Relaxed crystal structures

KMo6S6 (P-6), relaxed in r2SCAN+rVV10:
{"group": "P-6", "cell": {"a": 8.619, "c": 4.364}, "sites": [["K", "1f", "2/3", "1/3", 0.5], ["Mo", "3k", 0.1933, 0.0363, 0.5], ["Mo", "3j", 0.8035, 0.9624, 0], ["S", "3k", 0.2931, 0.3621, 0.5], ["S", "3j", 0.7072, 0.6369, 0]]}

K2NbMo5S6 (Pm), relaxed in r2SCAN+rVV10:
{"group": "Pm", "cell": {"a": 8.704, "b": 4.404, "c": 8.792, "beta": 119.73}, "sites": [["K", "1b", 0.6667, 0.5, 0.3333], ["K", "1a", 0.3244, 0, 0.6561], ["Nb", "1b", 0.1927, 0.5, 0.0272], ["Mo", "1b", 0.961, 0.5, 0.1504], ["Mo", "1b", 0.8379, 0.5, 0.8027], ["Mo", "1a", 0.804, 0, 0.9599], ["Mo", "1a", 0.0267, 0, 0.8366], ["Mo", "1a", 0.1494, 0, 0.1826], ["S", "1b", 0.2874, 0.5, 0.3552], ["S", "1b", 0.6361, 0.5, 0.9289], ["S", "1b", 0.0555, 0.5, 0.6934], ["S", "1a", 0.6994, 0, 0.6385], ["S", "1a", 0.3546, 0, 0.0586], ["S", "1a", 0.9243, 0, 0.2819]]}

K2Mo5ReS6 (Pm), relaxed in r2SCAN+rVV10:
{"group": "Pm", "cell": {"a": 8.757, "b": 4.393, "c": 8.657, "beta": 120.39}, "sites": [["K", "1b", 0.6667, 0.5, 0.3333], ["K", "1a", 0.3398, 0, 0.6766], ["Re", "1b", 0.1907, 0.5, 0.0399], ["Mo", "1b", 0.9686, 0.5, 0.161], ["Mo", "1b", 0.8452, 0.5, 0.817], ["Mo", "1a", 0.8134, 0, 0.9726], ["Mo", "1a", 0.0368, 0, 0.8513], ["Mo", "1a", 0.1602, 0, 0.1948], ["S", "1b", 0.2982, 0.5, 0.3625], ["S", "1b", 0.6396, 0.5, 0.9393], ["S", "1b", 0.071, 0.5, 0.717], ["S", "1a", 0.7094, 0, 0.6439], ["S", "1a", 0.3655, 0, 0.0716], ["S", "1a", 0.943, 0, 0.3043]]}

K2TaMo5S6 (Pm), relaxed in r2SCAN+rVV10:
{"group": "Pm", "cell": {"a": 8.711, "b": 4.401, "c": 8.782, "beta": 119.65}, "sites": [["K", "1b", 0.6667, 0.5, 0.3333], ["K", "1a", 0.3237, 0, 0.655], ["Ta", "1b", 0.1893, 0.5, 0.0258], ["Mo", "1b", 0.9597, 0.5, 0.1501], ["Mo", "1b", 0.8365, 0.5, 0.8014], ["Mo", "1a", 0.8021, 0, 0.9591], ["Mo", "1a", 0.0244, 0, 0.8348], ["Mo", "1a", 0.147, 0, 0.182], ["S", "1b", 0.2876, 0.5, 0.3532], ["S", "1b", 0.6351, 0.5, 0.9284], ["S", "1b", 0.0574, 0.5, 0.6942], ["S", "1a", 0.6975, 0, 0.6372], ["S", "1a", 0.352, 0, 0.0572], ["S", "1a", 0.9219, 0, 0.2814]]}

K2VMo5S6 (Pm), relaxed in r2SCAN+rVV10:
{"group": "Pm", "cell": {"a": 8.753, "b": 4.339, "c": 8.712, "beta": 120.13}, "sites": [["K", "1b", 0.6667, 0.5, 0.3333], ["K", "1a", 0.3347, 0, 0.6692], ["V", "1b", 0.1897, 0.5, 0.0369], ["Mo", "1b", 0.9723, 0.5, 0.1625], ["Mo", "1b", 0.8479, 0.5, 0.8125], ["Mo", "1a", 0.8119, 0, 0.9701], ["Mo", "1a", 0.0383, 0, 0.8499], ["Mo", "1a", 0.16, 0, 0.1921], ["S", "1b", 0.2978, 0.5, 0.3591], ["S", "1b", 0.6449, 0.5, 0.9383], ["S", "1b", 0.0713, 0.5, 0.715], ["S", "1a", 0.7085, 0, 0.6445], ["S", "1a", 0.3577, 0, 0.0682], ["S", "1a", 0.9375, 0, 0.2978]]}

K2VMo5S6 (Pm), relaxed in PBE:
{"group": "Pm", "cell": {"a": 9.037, "b": 4.376, "c": 8.999, "beta": 120.1}, "sites": [["K", "1b", 0.6667, 0.5, 0.3333], ["K", "1a", 0.3348, 0, 0.6694], ["V", "1b", 0.1881, 0.5, 0.0407], ["Mo", "1b", 0.9705, 0.5, 0.1571], ["Mo", "1b", 0.8554, 0.5, 0.8169], ["Mo", "1a", 0.8166, 0, 0.9683], ["Mo", "1a", 0.0422, 0, 0.857], ["Mo", "1a", 0.155, 0, 0.1901], ["S", "1b", 0.2857, 0.5, 0.3504], ["S", "1b", 0.6558, 0.5, 0.9353], ["S", "1b", 0.0773, 0.5, 0.73], ["S", "1a", 0.7233, 0, 0.6552], ["S", "1a", 0.35, 0, 0.0736], ["S", "1a", 0.9343, 0, 0.285]]}
